Relaxed structures: P63/mmc NiAs(10-10) on Fm-3m NbN(100)

6 cells of NiAs(10-10) on 11 of NbN(100), with [1-210] along [01-3]; the film is strained by +3.1% and −4.0% in the plane and +0.8% along its normal. The learned potential PET-MAD placed the film on the substrate, for up to three pairs of terminations. DFT then relaxed up to 6 Å on each side of the interface, with the rest of the substrate held and the rest of the film rigid, and the same atoms of each slab alone.

The interface (48 As, 66 N, 66 Nb and 48 Ni atoms), relaxed in r2SCAN+rVV10:
228
Lattice="3.1143 6.2286 0 -12.4572 9.3429 0 0 0 38.4" pbc="T T F"
N -3.106 3.116 6.791
N 0.008 3.116 6.791
N -6.221 6.23 6.791
N -3.106 6.23 6.791
N 0.008 6.23 6.791
N -12.449 9.345 6.791
N -9.335 9.344 6.791
N -6.221 9.344 6.791
N -3.106 9.344 6.791
N -9.335 12.459 6.791
N -6.221 12.459 6.791
Nb -1.551 1.558 7.066
Nb -4.666 4.672 7.066
Nb -1.551 4.672 7.066
Nb 1.563 4.672 7.066
Nb -7.78 7.786 7.066
Nb -4.666 7.786 7.066
Nb -1.551 7.786 7.066
Nb -10.894 10.9 7.066
Nb -7.78 10.9 7.066
Nb -4.666 10.9 7.066
Nb -7.78 14.015 7.066
Nb 0.001 0.001 8.989
Nb -3.114 3.116 8.989
Nb 0.001 3.116 8.989
Nb -6.228 6.23 8.989
Nb -3.113 6.23 8.989
Nb 0.001 6.23 8.989
Nb -9.342 9.344 8.989
Nb -6.228 9.344 8.989
Nb -3.113 9.344 8.989
Nb -9.342 12.458 8.989
Nb -6.228 12.458 8.989
N -1.556 1.559 9.177
N -4.67 4.673 9.177
N -1.556 4.673 9.177
N 1.558 4.673 9.177
N -7.785 7.788 9.177
N -4.67 7.788 9.177
N -1.556 7.788 9.177
N -10.899 10.902 9.177
N -7.785 10.902 9.177
N -4.67 10.902 9.177
N -7.785 14.016 9.177
N 0 0 11.342
Nb -1.557 1.557 11.342
N -3.114 3.114 11.342
N 0 3.114 11.342
Nb -4.671 4.671 11.342
Nb -1.557 4.671 11.342
Nb 1.557 4.671 11.342
N -6.229 6.229 11.342
N -3.114 6.229 11.342
N 0 6.229 11.342
Nb -7.786 7.786 11.342
Nb -4.671 7.786 11.342
Nb -1.557 7.786 11.342
N -9.343 9.343 11.342
N -6.229 9.343 11.342
N -3.114 9.343 11.342
Nb -10.9 10.9 11.342
Nb -7.786 10.9 11.342
Nb -4.671 10.9 11.342
N -9.343 12.457 11.342
N -6.229 12.457 11.342
Nb -7.786 14.014 11.342
Nb -2.998 2.968 13.466
Nb -0.134 3.002 13.473
N -4.573 4.527 13.497
N 1.334 4.656 13.477
Nb -6.056 6.19 13.505
Nb -3.273 6.238 13.473
Nb -0.049 6.381 13.52
N -4.725 7.915 13.514
Nb -9.162 9.356 13.497
Nb -6.356 9.409 13.479
N -10.885 10.88 13.526
Nb -6.219 12.274 13.47
Nb -9.352 12.664 13.507
N -7.571 13.996 13.505
Nb -9.32 15.316 13.495
N -1.459 1.377 13.607
N -1.572 4.702 13.555
N -7.761 7.659 13.552
N -1.669 7.816 13.57
N -4.64 10.873 13.601
N -7.893 11.014 13.599
Nb -3.115 9.396 13.724
N -0.086 3.244 15.636
N -3.119 3.092 15.744
Nb -4.858 4.62 15.677
Nb 1.548 4.559 15.684
N -3.225 6.12 15.69
N 0.154 6.259 15.699
N -6.206 6.357 15.697
Nb -4.543 7.76 15.738
N -6.165 9.335 15.736
N -9.445 9.407 15.658
N -6.254 12.344 15.703
N -9.264 12.47 15.729
Nb -7.628 14.017 15.739
N -9.306 15.506 15.717
Nb -1.411 1.606 15.846
Nb -1.548 4.865 15.835
Nb -1.599 7.641 15.829
Nb -7.874 7.791 15.797
Nb -7.845 10.781 15.845
Nb -10.975 11.005 15.811
Nb -4.533 10.935 15.886
N -3.095 9.25 15.987
Nb -3.054 3.016 17.817
N -4.586 4.631 17.788
N 1.625 4.622 17.825
N -4.717 7.786 17.811
Nb -6.392 9.392 17.844
N -7.793 14.034 17.808
Nb -0.054 0.127 17.864
Nb -0.007 3.053 17.878
Nb -6.247 6.059 17.884
Nb -0.029 6.115 17.89
Nb -3.033 6.342 17.878
Nb -9.258 9.407 17.89
Nb -9.335 12.311 17.862
Nb -6.092 12.531 17.905
N -1.617 1.499 18.012
N -1.589 4.622 18.024
N -7.709 7.771 18.036
N -1.506 7.823 18.003
N -7.719 11.02 17.997
N -10.896 10.845 18.059
N -4.775 10.828 18.099
Nb -3.148 9.452 18.351
As -5.648 4.794 20.374
As 0.788 5.82 20.435
As -3.561 7.743 20.353
As -6.887 12.923 20.446
As -0.612 2.673 20.474
As -8.523 9.812 20.46
Ni -3.487 5.677 21.338
Ni -0.326 0.535 21.374
Ni -5.712 6.845 21.379
Ni -1.816 9.02 21.373
Ni -4.265 9.724 21.404
Ni -8.875 11.945 21.37
Ni 1.256 3.736 21.472
Ni 0.485 7.862 21.528
Ni -10.424 8.789 21.46
Ni -6.56 10.887 21.535
Ni -1.076 4.725 21.586
Ni -8.122 7.77 21.601
As -1.519 6.866 22.316
As -10.838 10.927 22.28
As -4.555 11.873 22.332
As -3.015 3.709 22.422
As -6.186 8.811 22.438
As -9.247 14.031 22.367
As -4.582 6.256 23.411
As -3.029 9.367 23.419
As 0.119 4.181 23.494
As 1.67 7.277 23.454
As -9.311 8.339 23.499
As -7.75 11.466 23.459
Ni 0.483 2.091 24.462
Ni -1.851 3.145 24.484
Ni -4.199 4.181 24.49
Ni -6.543 5.219 24.463
Ni 2.039 5.213 24.489
Ni -0.302 6.268 24.478
Ni -2.633 7.292 24.463
Ni -4.979 8.331 24.494
Ni -7.332 9.371 24.493
Ni -9.671 10.422 24.474
Ni -5.765 12.475 24.477
Ni -8.11 13.529 24.497
As -2.256 5.219 25.548
As -6.928 7.295 25.548
As -0.699 8.333 25.548
As -11.599 9.371 25.548
As -5.37 10.41 25.548
As -10.042 12.486 25.548
As -0.699 2.623 26.538
As -5.37 4.699 26.538
As 0.858 5.737 26.538
As -3.813 7.813 26.538
As -8.485 9.89 26.538
As -6.927 13.004 26.538
Ni -0.317 0.551 27.602
Ni 1.24 3.665 27.602
Ni -1.081 4.697 27.601
Ni -3.431 5.741 27.602
Ni -5.753 6.773 27.601
Ni -8.103 7.817 27.602
Ni 0.476 7.811 27.601
Ni -10.424 8.85 27.601
Ni -1.874 8.856 27.602
Ni -4.196 9.888 27.601
Ni -6.546 10.932 27.602
Ni -8.867 11.964 27.601
As -3.035 3.662 28.6
As -1.478 6.777 28.6
As -6.15 8.853 28.6
As -10.821 10.929 28.6
As -4.593 11.967 28.6
As -9.264 14.043 28.6
As 0.079 4.178 29.737
As -4.593 6.254 29.737
As 1.636 7.292 29.737
As -9.264 8.33 29.737
As -3.035 9.368 29.737
As -7.707 11.445 29.737
Ni 0.5 2.056 30.575
Ni -1.898 3.188 30.572
Ni -4.172 4.132 30.575
Ni 2.057 5.17 30.575
Ni -6.57 5.264 30.572
Ni -0.341 6.302 30.572
Ni -2.615 7.246 30.575
Ni -5.013 8.379 30.572
Ni -7.286 9.322 30.575
Ni -9.684 10.455 30.572
Ni -5.729 12.437 30.575
Ni -8.127 13.569 30.572
As -2.257 5.217 31.686
As -6.928 7.293 31.686
As -0.7 8.331 31.686
As -11.6 9.369 31.686
As -5.371 10.407 31.686
As -10.043 12.484 31.686

The slab of Fm-3m NbN(100) alone (66 N and 66 Nb atoms), relaxed in r2SCAN+rVV10:
132
Lattice="3.1143 6.2286 0 -12.4572 9.3429 0 0 0 25.6" pbc="T T F"
N -3.106 3.116 7.143
N 0.008 3.116 7.143
N -6.221 6.23 7.143
N -3.106 6.23 7.143
N 0.008 6.23 7.143
N -12.449 9.345 7.143
N -9.335 9.344 7.143
N -6.221 9.344 7.143
N -3.106 9.344 7.143
N -9.335 12.459 7.143
N -6.221 12.459 7.143
Nb -1.551 1.558 7.418
Nb -4.666 4.672 7.418
Nb -1.551 4.672 7.418
Nb 1.563 4.672 7.418
Nb -7.78 7.786 7.418
Nb -4.666 7.786 7.418
Nb -1.551 7.786 7.418
Nb -10.894 10.9 7.418
Nb -7.78 10.9 7.418
Nb -4.666 10.9 7.418
Nb -7.78 14.015 7.418
Nb 0.001 0.001 9.341
Nb -3.114 3.116 9.341
Nb 0.001 3.116 9.341
Nb -6.228 6.23 9.341
Nb -3.113 6.23 9.341
Nb 0.001 6.23 9.341
Nb -9.342 9.344 9.341
Nb -6.228 9.344 9.341
Nb -3.113 9.344 9.341
Nb -9.342 12.458 9.341
Nb -6.228 12.458 9.341
N -1.556 1.559 9.528
N -4.67 4.673 9.528
N -1.556 4.673 9.528
N 1.558 4.673 9.528
N -7.785 7.788 9.528
N -4.67 7.788 9.528
N -1.556 7.788 9.528
N -10.899 10.902 9.528
N -7.785 10.902 9.528
N -4.67 10.902 9.528
N -7.785 14.016 9.528
N 0 0 11.694
Nb -1.557 1.557 11.694
N -3.114 3.114 11.694
N 0 3.114 11.694
Nb -4.671 4.671 11.694
Nb -1.557 4.671 11.694
Nb 1.557 4.671 11.694
N -6.229 6.229 11.694
N -3.114 6.229 11.694
N 0 6.229 11.694
Nb -7.786 7.786 11.694
Nb -4.671 7.786 11.694
Nb -1.557 7.786 11.694
N -9.343 9.343 11.694
N -6.229 9.343 11.694
N -3.114 9.343 11.694
Nb -10.9 10.9 11.694
Nb -7.786 10.9 11.694
Nb -4.671 10.9 11.694
N -9.343 12.457 11.694
N -6.229 12.457 11.694
Nb -7.786 14.014 11.694
Nb -0.036 0.183 13.825
Nb 0.01 2.909 13.824
Nb -3.282 3.207 13.827
Nb -2.974 6.143 13.83
Nb -0.118 6.142 13.813
Nb -6.245 6.448 13.82
Nb -6.223 9.156 13.83
Nb -9.344 9.337 13.812
Nb -2.991 9.439 13.826
Nb -6.414 12.443 13.841
Nb -9.158 12.468 13.827
N -1.753 1.583 13.905
N -1.517 4.471 13.934
N 1.58 4.657 13.888
N -4.726 4.881 13.948
N -4.482 7.777 13.884
N -1.565 7.788 13.924
N -7.746 10.757 13.941
N -10.759 10.925 13.937
N -4.707 10.912 13.863
N -7.836 14.156 13.946
N -7.937 7.751 13.967
N -0.049 3.249 16.013
N -6.256 6.205 16.017
N 0.117 6.3 16.009
N -3.109 9.162 16.006
N -6.262 9.483 16.017
N -9.488 12.438 16.029
N -9.29 15.436 16.02
Nb -1.401 1.564 16.098
N -3.072 3.092 16.075
Nb 1.524 4.693 16.147
Nb -1.548 4.818 16.122
N -3.281 6.224 16.056
Nb -1.567 7.636 16.139
Nb -4.8 7.802 16.087
N -9.397 9.364 16.1
Nb -4.537 10.825 16.091
Nb -7.803 11.031 16.148
N -6.073 12.42 16.058
Nb -4.746 4.591 16.153
Nb -7.753 7.845 16.198
Nb -11.054 10.9 16.15
Nb -7.782 13.865 16.155
Nb 0.017 3.061 18.109
Nb -3.211 3.153 18.12
Nb -3.055 6.219 18.117
Nb 0.019 6.178 18.107
Nb 3.09 6.222 18.11
Nb -6.224 6.267 18.115
Nb -6.295 9.267 18.101
Nb -3.067 9.42 18.092
Nb -9.328 12.471 18.121
Nb -6.275 12.459 18.125
Nb -9.28 9.308 18.153
N -4.703 10.89 18.323
N -1.592 1.564 18.369
N -1.56 4.625 18.417
N -4.645 7.819 18.352
N -1.557 7.781 18.428
N -10.872 10.871 18.407
N 1.555 4.643 18.452
N -4.676 4.749 18.476
N -7.808 7.715 18.516
N -7.776 10.893 18.457
N -7.787 14.048 18.454

The strained slab of P63/mmc NiAs(10-10) alone (48 As and 48 Ni atoms), relaxed in r2SCAN+rVV10:
96
Lattice="3.1143 6.2286 0 -12.4572 9.3429 0 0 0 25.6" pbc="T T F"
As -0.879 2.751 7.088
As -5.042 4.637 7.096
As 1.131 5.674 7.202
As -3.973 7.956 7.194
As -8.729 10.074 7.155
As -6.545 12.895 7.156
Ni -0.136 0.866 8.274
Ni 1.135 3.491 8.258
Ni -0.966 4.786 8.262
Ni -3.342 5.93 8.264
Ni -5.797 6.523 8.275
Ni 0.531 7.713 8.272
Ni -7.936 8.155 8.281
Ni -10.453 8.585 8.28
Ni -1.88 8.813 8.252
Ni -3.956 10.141 8.257
Ni -6.66 10.728 8.261
Ni -8.611 12.24 8.259
As -2.985 3.702 8.995
As -5.807 8.765 9.069
As -10.474 10.848 9.053
As -4.802 12.122 9.057
As -9.468 14.201 9.066
As -1.398 6.807 9.235
As -1.385 1.13 10.249
As 0.113 4.193 10.25
As -4.543 6.267 10.248
As -2.936 9.43 10.248
As -9.196 8.37 10.262
As -7.638 11.484 10.264
Ni 0.543 2.143 11.308
Ni -1.821 3.182 11.293
Ni -4.11 4.208 11.28
Ni -6.472 5.254 11.307
Ni 2.076 5.25 11.258
Ni -0.23 6.3 11.285
Ni -2.583 7.323 11.277
Ni -4.894 8.371 11.263
Ni -7.238 9.4 11.272
Ni -9.591 10.452 11.284
Ni -5.684 12.515 11.285
Ni -8.037 13.566 11.276
As -2.186 5.255 12.336
As -6.858 7.331 12.336
As -0.629 8.369 12.336
As -11.529 9.407 12.336
As -5.301 10.445 12.336
As -9.972 12.521 12.336
As -0.629 2.659 13.327
As -5.3 4.735 13.327
As 0.928 5.773 13.327
As -3.743 7.849 13.327
As -8.415 9.925 13.327
As -6.857 13.04 13.327
Ni -0.247 0.587 14.39
Ni 1.31 3.701 14.39
Ni -1.011 4.733 14.389
Ni -3.361 5.777 14.39
Ni -5.683 6.809 14.389
Ni 0.546 7.847 14.389
Ni -8.033 7.853 14.39
Ni -10.354 8.885 14.389
Ni -1.804 8.891 14.39
Ni -4.126 9.923 14.389
Ni -6.476 10.967 14.39
Ni -8.797 11.999 14.389
As -2.966 3.698 15.389
As -7.637 5.774 15.389
As -1.408 6.812 15.389
As -6.08 8.888 15.389
As -10.751 10.965 15.389
As -9.194 14.079 15.389
As -1.408 1.099 16.526
As 0.149 4.214 16.526
As -4.523 6.29 16.526
As -9.194 8.366 16.526
As -2.966 9.404 16.526
As -7.637 11.48 16.526
Ni 0.57 2.091 17.364
Ni -1.828 3.224 17.36
Ni -4.102 4.168 17.364
Ni 2.127 5.206 17.364
Ni -6.5 5.3 17.36
Ni -0.271 6.338 17.36
Ni -2.545 7.282 17.364
Ni -4.943 8.414 17.36
Ni -7.216 9.358 17.364
Ni -9.614 10.49 17.36
Ni -5.659 12.472 17.364
Ni -8.057 13.605 17.36
As -2.187 5.253 18.475
As -6.858 7.329 18.475
As -0.63 8.367 18.475
As -11.53 9.405 18.475
As -5.301 10.443 18.475
As -9.973 12.519 18.475
